Relaxed structures: Mg2YSi2

In Mg2YSi2, a fraction x of the Mg atoms was replaced by Zn. Every composition used one cell of 10 atoms with 4 of these sites, and the atoms and the lattice relaxed.

Mg2YSi2 (P4/mmm), relaxed in optB88-vdW (VASP):
{"group": "P4/mmm", "cell": {"a": 4.171, "c": 5.784}, "sites": [["Mg", "2e", 0, 0.5, 0.5], ["Si", "2h", 0.5, 0.5, 0.1982], ["Y", "1a", 0, 0, 0]]}

Mg2YSi2 (P4/mmm), relaxed in SCAN (VASP):
{"group": "P4/mmm", "cell": {"a": 4.163, "c": 5.754}, "sites": [["Mg", "2e", 0, 0.5, 0.5], ["Si", "2h", 0.5, 0.5, 0.1981], ["Y", "1a", 0, 0, 0]]}

Mg2YSi2 (P4/mmm), relaxed in r2SCAN-L (VASP):
{"group": "P4/mmm", "cell": {"a": 4.151, "c": 5.748}, "sites": [["Mg", "2e", 0, 0.5, 0.5], ["Si", "2h", 0.5, 0.5, 0.1976], ["Y", "1a", 0, 0, 0]]}

Mg2YSi2 (P4/mmm), relaxed in HSE12 (our DFT code):
{"group": "P4/mmm", "cell": {"a": 4.164, "c": 5.776}, "sites": [["Mg", "2e", 0, 0.5, 0.5], ["Si", "2h", 0.5, 0.5, 0.1973], ["Y", "1a", 0, 0, 0]]}

Mg2YSi2 (P4/mmm), relaxed in LDA (CP2K):
{"group": "P4/mmm", "cell": {"a": 4.105, "c": 5.725}, "sites": [["Mg", "2e", 0, 0.5, 0.5], ["Si", "2h", 0.5, 0.5, 0.1956], ["Y", "1a", 0, 0, 0]]}

Mg3ZnY2Si4 (Fmmm), relaxed in PBEsol (our DFT code):
{"group": "Fmmm", "cell": {"a": 8.044, "b": 8.288, "c": 11.385}, "sites": [["Mg", "4a", 0, 0, 0], ["Mg", "8e", 0.25, 0.25, 0], ["Si", "16n", 0.2474, 0, 0.3501], ["Y", "8c", 0, 0.25, 0.25], ["Zn", "4b", 0, 0, 0.5]]}

Mg3ZnY2Si4 (Fmmm), relaxed in r2SCAN-L (VASP):
{"group": "Fmmm", "cell": {"a": 8.116, "b": 8.296, "c": 11.389}, "sites": [["Mg", "4a", 0, 0, 0], ["Mg", "8e", 0.25, 0.25, 0], ["Si", "16n", 0.2491, 0, 0.3497], ["Y", "8c", 0, 0.25, 0.25], ["Zn", "4b", 0, 0, 0.5]]}

Mg3ZnY2Si4 (Fmmm), relaxed in HSE06 (our DFT code):
{"group": "Fmmm", "cell": {"a": 8.157, "b": 8.328, "c": 11.441}, "sites": [["Mg", "4a", 0, 0, 0], ["Mg", "8e", 0.25, 0.25, 0], ["Si", "16n", 0.2494, 0, 0.3496], ["Y", "8c", 0, 0.25, 0.25], ["Zn", "4b", 0, 0, 0.5]]}

Mg3ZnY2Si4 (Fmmm), relaxed in HSE12 (our DFT code):
{"group": "Fmmm", "cell": {"a": 8.152, "b": 8.317, "c": 11.434}, "sites": [["Mg", "4a", 0, 0, 0], ["Mg", "8e", 0.25, 0.25, 0], ["Si", "16n", 0.2496, 0, 0.3496], ["Y", "8c", 0, 0.25, 0.25], ["Zn", "4b", 0, 0, 0.5]]}

Mg3ZnY2Si4 (Fmmm), relaxed in LDA (CP2K):
{"group": "Fmmm", "cell": {"a": 7.966, "b": 8.232, "c": 11.324}, "sites": [["Mg", "4a", 0, 0, 0], ["Mg", "8e", 0.25, 0.25, 0], ["Si", "16n", 0.2457, 0, 0.3492], ["Y", "8c", 0, 0.25, 0.25], ["Zn", "4b", 0, 0, 0.5]]}

MgZnYSi2 (Pmmm), relaxed in r2SCAN (our DFT code):
{"group": "Pmmm", "cell": {"a": 3.935, "b": 4.189, "c": 5.643}, "sites": [["Mg", "1d", 0.5, 0, 0.5], ["Si", "2t", 0.5, 0.5, 0.2031], ["Y", "1a", 0, 0, 0], ["Zn", "1g", 0, 0.5, 0.5]]}

MgZnYSi2 (Pmmm), relaxed in PBEsol (our DFT code):
{"group": "Pmmm", "cell": {"a": 3.882, "b": 4.162, "c": 5.628}, "sites": [["Mg", "1d", 0.5, 0, 0.5], ["Si", "2t", 0.5, 0.5, 0.2037], ["Y", "1a", 0, 0, 0], ["Zn", "1g", 0, 0.5, 0.5]]}

MgZnYSi2 (Pmmm), relaxed in optB88-vdW (VASP):
{"group": "Pmmm", "cell": {"a": 3.951, "b": 4.173, "c": 5.695}, "sites": [["Mg", "1d", 0.5, 0, 0.5], ["Si", "2t", 0.5, 0.5, 0.2022], ["Y", "1a", 0, 0, 0], ["Zn", "1g", 0, 0.5, 0.5]]}

MgZnYSi2 (Pmmm), relaxed in SCAN (VASP):
{"group": "Pmmm", "cell": {"a": 3.914, "b": 4.178, "c": 5.612}, "sites": [["Mg", "1d", 0.5, 0, 0.5], ["Si", "2t", 0.5, 0.5, 0.204], ["Y", "1a", 0, 0, 0], ["Zn", "1g", 0, 0.5, 0.5]]}

MgZnYSi2 (Pmmm), relaxed in r2SCAN-L (VASP):
{"group": "Pmmm", "cell": {"a": 3.935, "b": 4.162, "c": 5.637}, "sites": [["Mg", "1d", 0.5, 0, 0.5], ["Si", "2t", 0.5, 0.5, 0.2024], ["Y", "1a", 0, 0, 0], ["Zn", "1g", 0, 0.5, 0.5]]}

MgZnYSi2 (Pmmm), relaxed in HSE06 (our DFT code):
{"group": "Pmmm", "cell": {"a": 3.958, "b": 4.187, "c": 5.65}, "sites": [["Mg", "1d", 0.5, 0, 0.5], ["Si", "2t", 0.5, 0.5, 0.2023], ["Y", "1a", 0, 0, 0], ["Zn", "1g", 0, 0.5, 0.5]]}

MgZnYSi2 (Pmmm), relaxed in HSE12 (our DFT code):
{"group": "Pmmm", "cell": {"a": 3.958, "b": 4.184, "c": 5.642}, "sites": [["Mg", "1d", 0.5, 0, 0.5], ["Si", "2t", 0.5, 0.5, 0.2021], ["Y", "1a", 0, 0, 0], ["Zn", "1g", 0, 0.5, 0.5]]}

MgZnYSi2 (Pmmm), relaxed in LDA (CP2K):
{"group": "Pmmm", "cell": {"a": 3.846, "b": 4.135, "c": 5.598}, "sites": [["Mg", "1d", 0.5, 0, 0.5], ["Si", "2t", 0.5, 0.5, 0.2023], ["Y", "1a", 0, 0, 0], ["Zn", "1g", 0, 0.5, 0.5]]}

MgZn3Y2Si4 (Fmmm), relaxed in PBEsol (our DFT code):
{"group": "Fmmm", "cell": {"a": 7.819, "b": 8.144, "c": 11.042}, "sites": [["Mg", "4a", 0, 0, 0], ["Si", "16m", 0, 0.2471, 0.3536], ["Y", "8d", 0.25, 0, 0.25], ["Zn", "4b", 0, 0, 0.5], ["Zn", "8e", 0.25, 0.25, 0]]}

MgZn3Y2Si4 (Fmmm), relaxed in r2SCAN-L (VASP):
{"group": "Fmmm", "cell": {"a": 7.914, "b": 8.177, "c": 11.089}, "sites": [["Mg", "4a", 0, 0, 0], ["Si", "16m", 0, 0.2486, 0.3526], ["Y", "8d", 0.25, 0, 0.25], ["Zn", "4b", 0, 0, 0.5], ["Zn", "8e", 0.25, 0.25, 0]]}

MgZn3Y2Si4 (Fmmm), relaxed in HSE06 (our DFT code):
{"group": "Fmmm", "cell": {"a": 7.962, "b": 8.212, "c": 11.127}, "sites": [["Mg", "4a", 0, 0, 0], ["Si", "16m", 0, 0.2488, 0.3523], ["Y", "8d", 0.25, 0, 0.25], ["Zn", "4b", 0, 0, 0.5], ["Zn", "8e", 0.25, 0.25, 0]]}

MgZn3Y2Si4 (Fmmm), relaxed in HSE12 (our DFT code):
{"group": "Fmmm", "cell": {"a": 7.963, "b": 8.203, "c": 11.115}, "sites": [["Mg", "4a", 0, 0, 0], ["Si", "16m", 0, 0.249, 0.3522], ["Y", "8d", 0.25, 0, 0.25], ["Zn", "4b", 0, 0, 0.5], ["Zn", "8e", 0.25, 0.25, 0]]}

MgZn3Y2Si4 (Fmmm), relaxed in LDA (CP2K):
{"group": "Fmmm", "cell": {"a": 7.747, "b": 8.074, "c": 10.969}, "sites": [["Mg", "4a", 0, 0, 0], ["Si", "16m", 0, 0.2458, 0.353], ["Y", "8d", 0.25, 0, 0.25], ["Zn", "4b", 0, 0, 0.5], ["Zn", "8e", 0.25, 0.25, 0]]}

Zn2YSi2 (P4/mmm), relaxed in r2SCAN (our DFT code):
{"group": "P4/mmm", "cell": {"a": 3.991, "c": 5.444}, "sites": [["Si", "2h", 0.5, 0.5, 0.2095], ["Y", "1a", 0, 0, 0], ["Zn", "2e", 0, 0.5, 0.5]]}

Zn2YSi2 (P4/mmm), relaxed in PBEsol (our DFT code):
{"group": "P4/mmm", "cell": {"a": 3.951, "c": 5.429}, "sites": [["Si", "2h", 0.5, 0.5, 0.2102], ["Y", "1a", 0, 0, 0], ["Zn", "2e", 0, 0.5, 0.5]]}

Zn2YSi2 (P4/mmm), relaxed in optB88-vdW (VASP):
{"group": "P4/mmm", "cell": {"a": 4.011, "c": 5.508}, "sites": [["Si", "2h", 0.5, 0.5, 0.2077], ["Y", "1a", 0, 0, 0], ["Zn", "2e", 0, 0.5, 0.5]]}

Zn2YSi2 (P4/mmm), relaxed in SCAN (VASP):
{"group": "P4/mmm", "cell": {"a": 3.977, "c": 5.407}, "sites": [["Si", "2h", 0.5, 0.5, 0.2105], ["Y", "1a", 0, 0, 0], ["Zn", "2e", 0, 0.5, 0.5]]}

Zn2YSi2 (P4/mmm), relaxed in r2SCAN-L (VASP):
{"group": "P4/mmm", "cell": {"a": 3.992, "c": 5.462}, "sites": [["Si", "2h", 0.5, 0.5, 0.2078], ["Y", "1a", 0, 0, 0], ["Zn", "2e", 0, 0.5, 0.5]]}

Zn2YSi2 (P4/mmm), relaxed in HSE06 (our DFT code):
{"group": "P4/mmm", "cell": {"a": 4.009, "c": 5.485}, "sites": [["Si", "2h", 0.5, 0.5, 0.2071], ["Y", "1a", 0, 0, 0], ["Zn", "2e", 0, 0.5, 0.5]]}

Zn2YSi2 (P4/mmm), relaxed in HSE12 (our DFT code):
{"group": "P4/mmm", "cell": {"a": 4.006, "c": 5.48}, "sites": [["Si", "2h", 0.5, 0.5, 0.2068], ["Y", "1a", 0, 0, 0], ["Zn", "2e", 0, 0.5, 0.5]]}

Zn2YSi2 (P4/mmm), relaxed in LDA (CP2K):
{"group": "P4/mmm", "cell": {"a": 3.911, "c": 5.386}, "sites": [["Si", "2h", 0.5, 0.5, 0.2094], ["Y", "1a", 0, 0, 0], ["Zn", "2e", 0, 0.5, 0.5]]}
